Relaxed structures from a DFT study of Sn on Si's site next to interstitial C in Si (Fd-3m)

They can include metastable forms and reference structures, such as a clean host or a free molecule. Learned potentials proposed many of the starting structures, and made any amorphous part.

A periodic cell (CSi255Sn, charge +1, net moment 1 μB), relaxed in r2SCAN:
257
Lattice="-10.8885 10.8885 10.8885 10.8885 -10.8885 10.8885 10.8885 10.8885 -10.8885" pbc="T T T"
Si 9.528 9.529 -9.526
Si 10.92 8.205 -8.158
Si 9.521 12.244 -6.799
Si 9.618 6.936 -6.684
Si 6.966 9.582 -6.6
Si 10.907 5.451 -5.411
Si 5.437 10.9 -5.384
Si 8.161 13.609 -5.44
Si 5.443 16.329 -5.443
Si 5.413 5.34 -5.259
Si 8.27 8.197 -5.259
Si 9.52 4.09 -4.072
Si 14.963 4.109 -4.11
Si 12.266 6.814 -4.057
Si 4.031 4.014 -3.96
Si 6.817 6.793 -4.022
Si 4.086 9.524 -4.039
Si 9.596 9.579 -3.96
Si 6.815 12.266 -4.048
Si 5.445 2.679 -2.661
Si 10.886 2.724 -2.722
Si 2.692 5.44 -2.668
Si 8.177 5.433 -2.678
Si 13.622 5.446 -2.711
Si 5.447 8.163 -2.684
Si 10.931 8.165 -2.661
Si 2.715 10.895 -2.701
Si 8.17 10.918 -2.668
Si 5.439 13.621 -2.704
Si 9.525 1.363 -1.36
Si 12.247 4.085 -1.36
Si 17.69 4.082 -1.367
Si 4.079 17.69 -1.365
Si 4.074 1.33 -1.325
Si 1.335 4.076 -1.329
Si 6.804 4.072 -1.332
Si 4.076 6.803 -1.334
Si 9.538 6.806 -1.332
Si 1.353 9.532 -1.346
Si 6.807 9.535 -1.334
Si 4.078 12.257 -1.346
Si 5.446 -0.02 0.019
Si 2.715 2.716 0.012
Si 8.172 2.713 0.014
Si 13.612 2.722 -0.008
Si 19.047 2.713 -0.003
Si 5.442 5.441 0.016
Si 10.897 5.438 0.014
Si 2.713 8.172 0.014
Si 8.169 8.168 0.016
Si 5.438 10.898 0.014
Si 2.711 13.623 0.004
Si 2.718 19.053 -0.004
Si 12.296 1.315 1.354
Si 1.353 1.355 1.365
Si 6.808 1.351 1.368
Si 17.673 1.351 1.351
Si 4.078 4.078 1.369
Si 9.549 4.062 1.368
Si 14.973 4.078 1.357
Si 1.35 6.805 1.367
Si 6.807 6.803 1.369
Si 12.259 6.802 1.368
Si 4.068 9.542 1.369
Si 9.532 9.532 1.369
Si 1.327 12.283 1.362
Si 6.805 12.26 1.367
Si 4.078 14.981 1.361
Si 1.355 17.7 1.361
Si 5.444 -2.724 2.722
Si 10.894 -2.722 2.72
Si 13.695 -0.085 2.682
Si 2.732 0.009 2.72
Si 8.173 -0.008 2.724
Si 19.048 -0.007 2.716
Si -0.011 2.714 2.722
Si 5.45 2.72 2.721
Si 10.922 2.688 2.715
Si 16.332 2.716 2.72
Si 2.713 5.442 2.721
Si 8.178 5.432 2.718
Si 13.618 5.437 2.724
Si -0.012 8.17 2.72
Si 5.438 8.172 2.719
Si 10.89 8.16 2.721
Si 2.698 10.912 2.718
Si 8.168 10.897 2.721
Si 5.44 13.622 2.72
Si -0.053 13.663 2.718
Si 2.717 16.343 2.721
Si 16.579 -2.969 3.322
Si 4.08 -4.073 4.08
Si 9.532 -4.078 4.085
Si 6.808 -1.367 4.081
Si 12.284 -1.382 4.068
Si 1.383 -1.334 4.094
Si 9.546 1.346 4.078
Si 14.992 1.326 4.068
Si 4.091 1.362 4.077
Si 1.351 4.078 4.076
Si 6.814 4.077 4.075
Si 12.264 4.064 4.078
Si 17.688 4.079 4.085
Si -1.378 6.806 4.071
Si 4.077 6.806 4.073
Si 9.533 6.796 4.075
Si 1.347 9.538 4.073
Si 6.804 9.533 4.073
Si 12.248 9.519 4.077
Si -1.381 12.264 4.076
Si 4.072 12.263 4.073
Si 1.346 14.991 4.076
Si 14.916 -4.245 4.288
Si 5.445 -5.428 5.432
Si 10.889 -5.439 5.448
Si 8.169 -2.722 5.445
Si 5.444 -0.007 5.435
Si 10.914 -0.015 5.434
Si 2.718 2.715 5.427
Si 8.177 2.712 5.431
Si 13.625 2.696 5.434
Si -0.022 5.439 5.421
Si 5.444 5.441 5.424
Si 10.898 5.433 5.431
Si -2.739 8.165 5.432
Si 2.712 8.172 5.424
Si 8.169 8.166 5.424
Si -0.015 10.9 5.429
Si 5.438 10.899 5.424
Si 2.71 13.625 5.429
Si 2.725 -2.717 5.451
Si 13.598 -2.716 5.504
Si 0.004 0.006 5.46
Si -5.45 10.886 5.451
Si -2.729 13.592 5.478
Si 9.526 -6.802 6.805
Si 6.806 -4.08 6.805
Si 12.233 -4.094 6.84
Si 4.087 -1.358 6.809
Si 9.538 -1.364 6.798
Si 1.366 1.37 6.81
Si 6.81 1.351 6.786
Si 12.255 1.355 6.803
Si -1.365 4.084 6.805
Si 4.079 4.076 6.772
Si 9.533 4.077 6.789
Si 14.974 4.072 6.798
Si -4.087 6.804 6.805
Si 1.332 6.809 6.763
Si 6.803 6.807 6.777
Si 12.259 6.8 6.786
Si -6.809 9.523 6.809
Si -1.387 9.535 6.779
Si 4.072 9.538 6.779
Si 9.534 9.531 6.772
Si -4.092 12.233 6.832
Si 1.347 12.263 6.785
Si 6.801 12.278 6.763
Si 5.435 2.709 8.131
Si 2.684 5.428 8.097
Si 8.165 5.445 8.132
Si -0.035 8.164 8.12
Si 5.438 8.172 8.125
Si 10.901 8.175 8.131
Si 2.709 10.901 8.133
Si 8.182 10.926 8.097
Si 5.446 13.645 8.12
Si 10.884 -8.163 8.168
Si 8.165 -5.443 8.167
Si 5.446 -2.72 8.168
Si 10.877 -2.718 8.185
Si 2.724 0.002 8.169
Si 8.169 -0.003 8.153
Si -0.004 2.726 8.168
Si 10.888 2.722 8.159
Si -2.724 5.445 8.167
Si 13.613 5.441 8.153
Si -5.447 8.164 8.168
Si -8.169 10.886 8.169
Si -2.725 10.877 8.178
Si 4.027 6.798 9.429
Si 6.812 9.583 9.429
Si 4.092 -4.082 9.534
Si 9.518 -4.085 9.537
Si 6.808 -1.358 9.523
Si 4.087 1.366 9.522
Si 9.524 1.359 9.514
Si -4.082 4.092 9.537
Si 1.361 4.09 9.517
Si 6.806 4.066 9.473
Si 12.251 4.086 9.514
Si -1.36 6.808 9.522
Si 9.544 6.804 9.473
Si -4.085 9.518 9.534
Si 1.304 9.545 9.456
Si 12.244 9.523 9.522
Si 9.52 12.249 9.517
Si 4.065 12.306 9.456
Si 1.392 -1.353 9.564
Si -1.355 1.387 9.559
Si 5.357 5.389 10.76
Si 2.644 8.154 10.766
Si 8.221 8.254 10.76
Si 5.456 10.966 10.766
Si 5.447 -5.448 10.889
Si 10.868 -5.446 10.907
Si 2.742 -2.724 10.908
Si 8.159 -2.719 10.891
Si 0.006 0.007 10.901
Si 5.445 0.004 10.884
Si 10.875 0.01 10.893
Si -2.72 2.742 10.907
Si 2.72 2.726 10.879
Si 8.146 2.719 10.862
Si -5.448 5.451 10.891
Si 0.009 5.451 10.885
Si 10.892 5.464 10.862
Si -2.719 8.163 10.889
Si -0.001 10.887 10.881
Si 10.884 10.89 10.879
Si 6.522 7.088 11.851
Si 4.088 9.522 11.993
Si 6.801 -4.084 12.248
Si 9.518 -1.356 12.249
Si 6.798 1.367 12.25
Si 9.493 4.117 12.175
Si -4.083 6.809 12.248
Si 1.371 6.825 12.24
Si -1.357 9.526 12.246
Si 9.509 -6.814 12.256
Si 4.094 -1.357 12.256
Si 1.366 1.369 12.254
Si -1.353 4.101 12.256
Si 4.081 4.082 12.251
Si -6.809 9.516 12.256
C 5.32 8.29 12.513
Si 8.152 -5.448 13.609
Si 5.445 -2.723 13.611
Si 2.713 -0.011 13.608
Si 8.155 0.004 13.609
Si 0.007 2.733 13.61
Si 5.405 2.69 13.619
Si -2.718 5.458 13.609
Si 2.728 5.451 13.605
Sn 7.943 5.667 13.649
Si 4.088 -4.087 14.969
Si 6.795 -1.358 14.969
Si 4.055 1.339 14.982
Si -1.356 1.371 14.964
Si -4.084 4.1 14.96
Si 1.366 4.09 14.978
Si 6.674 3.992 15.093
Si 2.728 -2.723 16.324
Si 0.006 0.004 16.316
Si -2.718 2.743 16.31
Si 2.716 2.718 16.348
Si 1.352 1.356 17.698

A periodic cell (CSi255Sn), relaxed in r2SCAN:
257
Lattice="-10.8885 10.8885 10.8885 10.8885 -10.8885 10.8885 10.8885 10.8885 -10.8885" pbc="T T T"
Si 9.528 9.526 -9.527
Si 10.877 8.172 -8.152
Si 9.515 6.809 -6.797
Si 10.885 5.45 -5.444
Si 8.156 8.176 -5.444
Si 5.444 10.9 -5.446
Si 9.527 4.089 -4.089
Si 6.797 6.81 -4.088
Si 12.243 6.815 -4.09
Si 4.089 9.535 -4.081
Si 9.509 9.55 -4.09
Si 6.784 12.293 -4.098
Si 3.938 14.929 -3.861
Si 5.45 2.723 -2.715
Si 2.744 5.444 -2.74
Si 8.156 5.445 -2.735
Si 13.608 5.445 -2.739
Si 5.443 8.171 -2.721
Si 10.875 8.18 -2.738
Si 2.727 10.892 -2.718
Si 8.148 10.918 -2.734
Si 5.447 13.594 -2.65
Si 2.622 16.304 -2.532
Si 9.535 1.363 -1.357
Si 6.809 4.086 -1.358
Si 12.244 4.077 -1.391
Si 4.086 6.806 -1.361
Si 9.512 6.81 -1.386
Si 1.364 9.528 -1.362
Si 6.801 9.539 -1.368
Si 4.091 1.376 -1.335
Si 4.075 12.228 -1.32
Si 1.292 14.925 -1.238
Si 13.603 2.692 -0.06
Si 10.894 -0.001 0.004
Si 2.725 2.733 0.01
Si 8.171 2.725 0.005
Si 5.446 5.446 0.002
Si 10.871 5.439 -0.042
Si 2.721 8.165 0.002
Si 8.162 8.17 -0.015
Si 0.001 10.882 0.004
Si 5.447 10.873 0.024
Si 5.445 0.045 0.063
Si 2.716 13.581 0.053
Si -0.045 16.332 0.063
Si 17.707 1.297 1.275
Si 14.966 4.029 1.284
Si 12.228 6.801 1.298
Si 9.525 9.523 1.348
Si 9.552 -1.354 1.393
Si 14.975 -1.356 1.354
Si 4.084 -1.348 1.392
Si 1.362 1.36 1.362
Si 6.814 1.393 1.399
Si 12.259 1.364 1.351
Si 4.083 4.092 1.368
Si 9.537 4.088 1.356
Si 1.355 6.801 1.354
Si 6.81 6.807 1.358
Si 4.081 9.514 1.374
Si 1.353 12.224 1.393
Si 6.809 12.24 1.378
Si -1.394 14.962 1.399
Si 4.08 14.963 1.389
Si 1.348 17.693 1.392
Si 16.345 2.638 2.603
Si 13.56 5.385 2.604
Si 5.446 -2.718 2.74
Si 10.91 -2.718 2.742
Si 16.329 -2.716 2.722
Si 2.716 0.011 2.737
Si 8.175 0.008 2.736
Si 13.622 0.017 2.723
Si 19.05 0.003 2.708
Si -0.004 2.726 2.708
Si 5.442 2.743 2.742
Si 10.901 2.726 2.719
Si 2.715 5.447 2.722
Si 8.174 5.445 2.718
Si 10.888 8.146 2.69
Si -0.017 8.154 2.723
Si 5.447 8.157 2.726
Si 2.718 10.866 2.742
Si 8.177 10.875 2.727
Si -0.009 13.601 2.736
Si 5.448 13.601 2.738
Si -2.744 16.334 2.742
Si 2.717 16.33 2.74
Si 4.079 -4.08 4.092
Si 9.539 -4.082 4.09
Si 14.976 -4.081 4.082
Si 6.81 -1.355 4.092
Si 17.691 -1.351 4.078
Si 1.336 -1.337 4.091
Si 12.269 -1.349 4.088
Si -1.418 1.417 4.073
Si 4.079 1.372 4.092
Si 9.539 1.369 4.086
Si 14.997 1.382 4.073
Si 1.35 4.085 4.078
Si 6.811 4.094 4.089
Si 12.262 4.089 4.082
Si -1.383 6.779 4.073
Si 4.08 6.8 4.082
Si 9.54 6.798 4.083
Si 1.348 9.507 4.088
Si 6.811 9.516 4.085
Si -1.37 12.237 4.086
Si 4.082 12.237 4.09
Si 1.354 14.966 4.092
Si 2.708 -2.708 5.441
Si 8.175 -2.718 5.445
Si 13.624 -2.716 5.443
Si -0.042 0.041 5.432
Si 5.438 0.002 5.444
Si 10.905 0.013 5.446
Si 2.711 2.732 5.445
Si 8.158 2.714 5.443
Si 13.636 2.747 5.444
Si -2.822 2.821 5.391
Si -0.012 5.444 5.443
Si 5.444 5.444 5.441
Si -2.748 8.14 5.444
Si 2.715 8.152 5.443
Si 8.174 8.153 5.441
Si -0.014 10.871 5.446
Si 5.448 10.876 5.443
Si -2.714 13.618 5.443
Si 2.718 13.601 5.445
Si 10.865 5.406 5.454
Si -5.406 10.911 5.454
Si -5.624 5.623 6.011
Si 6.811 -4.084 6.797
Si 12.267 -4.083 6.794
Si 4.073 -1.355 6.799
Si 9.541 -1.352 6.797
Si 1.337 1.378 6.798
Si 6.799 1.361 6.799
Si 12.267 1.378 6.807
Si -1.405 4.104 6.79
Si 4.078 4.091 6.801
Si 9.509 4.057 6.815
Si 1.353 6.799 6.807
Si 6.81 6.791 6.799
Si -1.378 9.51 6.807
Si 4.082 9.509 6.794
Si 9.546 9.506 6.796
Si 1.352 12.236 6.797
Si 6.815 12.236 6.796
Si -4.058 12.267 6.815
Si -6.791 14.966 6.799
Si 4.083 14.966 6.797
Si 12.17 6.679 6.924
Si -6.68 9.606 6.923
Si -4.041 6.949 7.028
Si 8.175 -5.451 8.149
Si 5.442 -2.72 8.149
Si 10.908 -2.717 8.145
Si 5.444 8.144 8.149
Si 2.716 10.868 8.145
Si 8.181 10.871 8.148
Si 5.45 13.601 8.149
Si 2.708 0.013 8.151
Si 8.171 0.005 8.151
Si -0.031 2.74 8.155
Si 5.442 2.732 8.154
Si 10.888 2.716 8.181
Si -2.706 5.441 8.239
Si 2.717 5.445 8.167
Si 8.165 5.437 8.173
Si -0.005 8.161 8.17
Si 10.874 8.156 8.198
Si -8.156 10.902 8.198
Si -2.717 10.889 8.181
Si -0.006 13.605 8.151
Si -5.416 8.266 8.357
Si 6.813 -6.814 9.506
Si 12.281 -6.813 9.493
Si 4.087 -4.088 9.506
Si 9.554 -4.085 9.487
Si 1.354 -1.355 9.509
Si 6.81 -1.356 9.497
Si -1.368 1.368 9.526
Si 4.078 1.375 9.502
Si 9.525 1.353 9.531
Si 1.349 4.086 9.52
Si 6.801 4.079 9.531
Si 4.082 6.802 9.528
Si -9.52 9.519 9.539
Si 1.36 9.523 9.526
Si 6.813 9.495 9.493
Si 4.085 12.223 9.487
Si -4.085 4.085 9.576
Si -6.819 6.818 9.596
Si -1.34 6.813 9.569
Si 9.512 6.797 9.554
Si -4.037 9.596 9.65
Si 10.93 -5.445 10.831
Si 8.196 -2.716 10.828
Si 5.449 0.017 10.846
Si 5.445 10.846 10.831
Si 8.181 -8.181 10.852
Si 5.45 -5.451 10.86
Si 2.721 -2.722 10.853
Si -0.001 0.001 10.88
Si -2.716 2.715 10.913
Si 2.718 2.726 10.874
Si 8.163 2.717 10.893
Si -5.447 5.446 10.929
Si 0.015 5.441 10.912
Si 5.441 5.442 10.891
Si -8.179 8.178 10.936
Si -2.693 8.172 10.942
Si 2.723 8.166 10.89
Si 8.155 8.163 10.898
Si -10.886 10.885 10.887
Si 9.591 -6.819 12.164
Si 6.859 -4.078 12.172
Si 9.523 -1.372 12.24
Si 4.086 -1.34 12.186
Si 1.365 1.363 12.236
Si 6.8 1.351 12.244
Si 4.08 4.078 12.246
Si -1.352 4.078 12.267
Si -4.076 6.808 12.278
Si 1.373 6.807 12.263
Si 6.795 6.805 12.257
Si 8.25 -5.457 13.491
Si 5.502 -2.672 13.492
Si 2.742 0 13.579
Si 8.162 -0.013 13.607
Si 0.013 2.711 13.616
Si 5.442 2.714 13.606
Si -2.713 5.44 13.626
Si 2.731 5.441 13.615
Si 4.383 -4.384 14.589
Si 6.782 -6.783 14.705
Si 1.4 -1.401 14.897
Si 6.798 -1.374 14.97
Si -1.328 1.327 14.974
Si 4.09 1.348 14.971
Si -4.07 4.07 14.98
Si 1.372 4.077 14.973
Si 6.794 4.077 14.977
C 5.567 -5.567 15.212
Sn 2.952 -2.952 16.347
Si 0.055 -0.055 16.321
Si -2.699 2.698 16.329
Si 2.735 2.714 16.33
Si -5.44 5.439 16.331
Si 0.012 5.44 16.332
Si 5.443 5.444 16.33
Si 1.382 1.342 17.684
Si -1.348 4.072 17.685
Si 0.017 2.707 19.037
Si -1.348 1.347 20.393

A periodic cell (CSi255Sn, charge -1, net moment 1 μB), relaxed in r2SCAN:
257
Lattice="-10.8885 10.8885 10.8885 10.8885 -10.8885 10.8885 10.8885 10.8885 -10.8885" pbc="T T T"
Si 9.527 9.53 -9.527
Si 10.878 8.174 -8.155
Si 9.516 6.81 -6.799
Si 5.445 5.443 -5.444
Si 10.885 5.45 -5.445
Si 8.156 8.178 -5.446
Si 5.445 10.904 -5.445
Si 6.797 6.81 -4.088
Si 12.243 6.814 -4.09
Si 4.089 9.538 -4.082
Si 9.51 9.55 -4.09
Si 6.787 12.291 -4.094
Si 3.978 14.9 -3.848
Si 5.451 2.718 -2.717
Si 2.743 5.442 -2.738
Si 8.154 5.445 -2.737
Si 13.608 5.446 -2.738
Si 5.441 8.172 -2.723
Si 10.874 8.18 -2.74
Si 2.729 10.895 -2.714
Si 8.149 10.917 -2.734
Si 5.446 13.565 -2.633
Si 2.642 16.287 -2.553
Si 9.534 1.361 -1.358
Si 6.809 4.084 -1.359
Si 12.242 4.079 -1.39
Si 4.086 6.806 -1.361
Si 9.509 6.811 -1.389
Si 1.366 9.528 -1.362
Si 6.798 9.539 -1.368
Si 4.089 1.37 -1.34
Si 4.08 12.214 -1.301
Si 1.298 14.932 -1.243
Si 13.605 2.689 -0.064
Si 10.895 -0.001 0.005
Si 2.724 2.729 0.007
Si 8.174 2.726 0.006
Si 5.447 5.445 0.001
Si 10.867 5.445 -0.044
Si 2.721 8.163 0.004
Si 8.158 8.171 -0.018
Si 0.001 10.882 0.005
Si 5.445 10.861 0.038
Si 5.447 0.043 0.061
Si 2.715 13.581 0.052
Si -0.044 16.33 0.061
Si 17.703 1.31 1.284
Si 14.962 4.026 1.278
Si 12.22 6.809 1.294
Si 9.522 9.521 1.345
Si 4.082 -1.351 1.387
Si 9.552 -1.354 1.392
Si 14.976 -1.354 1.355
Si 1.358 1.361 1.362
Si 6.814 1.393 1.398
Si 12.261 1.365 1.352
Si 4.083 4.09 1.366
Si 9.541 4.088 1.357
Si 1.353 6.8 1.355
Si 6.811 6.806 1.357
Si 4.081 9.504 1.384
Si 1.354 12.225 1.392
Si 6.81 12.238 1.381
Si -1.393 14.962 1.398
Si 4.081 14.964 1.385
Si 1.35 17.694 1.387
Si 16.342 2.656 2.613
Si 13.563 5.394 2.578
Si 5.447 -2.718 2.737
Si 10.912 -2.717 2.743
Si 16.332 -2.715 2.721
Si 2.714 0.01 2.733
Si 8.179 0.011 2.737
Si 13.625 0.019 2.725
Si 19.049 0.009 2.708
Si -0.01 2.727 2.708
Si 5.444 2.743 2.742
Si 10.911 2.731 2.723
Si 2.715 5.444 2.721
Si 8.178 5.447 2.719
Si 5.448 8.149 2.733
Si -0.02 8.152 2.725
Si 10.886 8.159 2.691
Si 2.716 10.865 2.743
Si 8.177 10.876 2.728
Si -0.011 13.598 2.737
Si 5.446 13.601 2.736
Si -2.744 16.332 2.742
Si 2.717 16.33 2.737
Si 4.074 -4.074 4.09
Si 9.54 -4.082 4.09
Si 14.982 -4.08 4.085
Si 6.811 -1.354 4.09
Si 1.329 -1.33 4.091
Si 12.27 -1.347 4.09
Si 17.691 -1.348 4.078
Si -1.434 1.433 4.079
Si 4.078 1.372 4.09
Si 9.545 1.373 4.086
Si 14.997 1.387 4.074
Si 1.347 4.086 4.078
Si 6.813 4.095 4.089
Si 12.279 4.099 4.078
Si -1.388 6.78 4.074
Si 4.08 6.794 4.085
Si 9.545 6.8 4.081
Si 1.346 9.507 4.09
Si 6.813 9.514 4.085
Si -1.373 12.232 4.086
Si 4.082 12.236 4.09
Si 1.354 14.965 4.09
Si 5.442 -5.443 5.442
Si 2.703 -2.703 5.44
Si 8.176 -2.717 5.445
Si 13.627 -2.714 5.442
Si 5.438 0.003 5.443
Si 10.909 0.017 5.45
Si -0.051 0.05 5.43
Si 2.71 2.732 5.443
Si 8.162 2.715 5.443
Si -2.844 2.844 5.395
Si -0.016 5.443 5.443
Si 5.445 5.443 5.444
Si 2.714 8.149 5.442
Si 8.178 8.152 5.442
Si -0.018 10.868 5.45
Si 5.449 10.874 5.442
Si -2.716 13.614 5.443
Si 2.717 13.6 5.445
Si 13.649 2.756 5.454
Si 10.874 5.409 5.451
Si -2.756 8.127 5.454
Si -5.41 10.903 5.451
Si -5.675 5.674 6.066
Si 6.811 -4.083 6.797
Si 12.27 -4.082 6.792
Si 4.074 -1.355 6.798
Si 9.542 -1.351 6.797
Si 1.338 1.378 6.798
Si 6.8 1.362 6.798
Si 12.274 1.384 6.807
Si -1.403 4.101 6.795
Si 4.078 4.091 6.8
Si 9.517 4.06 6.811
Si 1.35 6.799 6.807
Si 6.813 6.792 6.8
Si -1.384 9.503 6.807
Si 4.082 9.506 6.792
Si 9.551 9.506 6.795
Si 1.35 12.234 6.797
Si 6.816 12.235 6.795
Si -4.06 12.26 6.811
Si -6.792 14.964 6.8
Si -1.362 14.976 6.798
Si 4.082 14.966 6.797
Si 12.194 6.679 6.909
Si -6.68 9.583 6.909
Si -4.012 6.91 7.041
Si 8.177 -5.452 8.147
Si 10.911 -2.718 8.143
Si 2.708 0.014 8.149
Si 2.717 10.865 8.143
Si 8.183 10.869 8.148
Si 5.451 13.6 8.147
Si 5.442 -2.72 8.15
Si 8.171 0.006 8.152
Si -0.029 2.739 8.155
Si 5.443 2.734 8.152
Si 10.891 2.719 8.183
Si 2.716 5.447 8.166
Si 8.17 5.437 8.172
Si 5.446 8.145 8.15
Si 10.887 8.147 8.186
Si -0.007 8.159 8.175
Si -8.147 10.889 8.186
Si -2.719 10.886 8.183
Si -0.006 13.606 8.152
Si -2.677 5.442 8.255
Si -5.399 8.246 8.336
Si 6.812 -6.813 9.505
Si 12.277 -6.813 9.497
Si 4.086 -4.086 9.508
Si 9.556 -4.085 9.484
Si 1.353 -1.353 9.507
Si 6.809 -1.354 9.499
Si -1.368 1.368 9.528
Si 4.078 1.379 9.499
Si 9.527 1.354 9.531
Si 1.349 4.09 9.52
Si 6.804 4.079 9.53
Si 4.082 6.802 9.528
Si 9.518 6.799 9.549
Si -9.516 9.516 9.533
Si 1.36 9.522 9.526
Si 6.812 9.499 9.497
Si 4.084 12.221 9.484
Si -4.08 4.08 9.572
Si -6.811 6.811 9.578
Si -1.325 6.808 9.587
Si -4.044 9.59 9.645
Si 10.924 -5.447 10.836
Si 8.199 -2.717 10.824
Si 5.443 0.021 10.844
Si 5.446 10.853 10.836
Si 8.18 -8.18 10.853
Si 5.45 -5.45 10.861
Si 2.717 -2.718 10.852
Si -0.002 0.002 10.881
Si -2.716 2.716 10.915
Si 2.717 2.73 10.871
Si 8.163 2.715 10.895
Si -5.445 5.444 10.923
Si 0.027 5.443 10.927
Si 5.443 5.441 10.89
Si -8.171 8.17 10.924
Si -2.693 8.173 10.941
Si 2.725 8.167 10.892
Si 8.159 8.164 10.895
Si -10.883 10.883 10.883
Si 9.578 -6.814 12.173
Si 6.862 -4.074 12.166
Si 9.523 -1.373 12.24
Si 4.079 -1.332 12.182
Si 6.8 1.347 12.246
Si 1.367 1.366 12.234
Si 4.083 4.077 12.246
Si -1.35 4.078 12.269
Si -4.076 6.807 12.274
Si 1.384 6.807 12.273
Si 6.798 6.805 12.255
Si 8.232 -5.454 13.502
Si 5.494 -2.675 13.467
Si 2.729 0.002 13.579
Si 8.157 -0.023 13.612
Si 0.012 2.711 13.616
Si 5.441 2.71 13.607
Si -2.713 5.442 13.625
Si 2.739 5.441 13.621
Si 4.35 -4.351 14.574
Si 6.737 -6.737 14.736
Si 1.384 -1.384 14.908
Si 6.789 -1.391 14.967
Si -1.338 1.338 14.978
Si 4.088 1.343 14.969
Si -4.078 4.077 14.979
Si 1.374 4.075 14.974
Si 6.793 4.075 14.978
C 5.523 -5.523 15.243
Sn 2.962 -2.962 16.306
Si 0.04 -0.04 16.314
Si -2.708 2.708 16.326
Si 2.736 2.71 16.33
Si 0.014 5.44 16.331
Si 1.382 1.337 17.684
Si -1.347 4.072 17.684
Si 0.019 2.705 19.036
Si -1.348 1.348 20.393
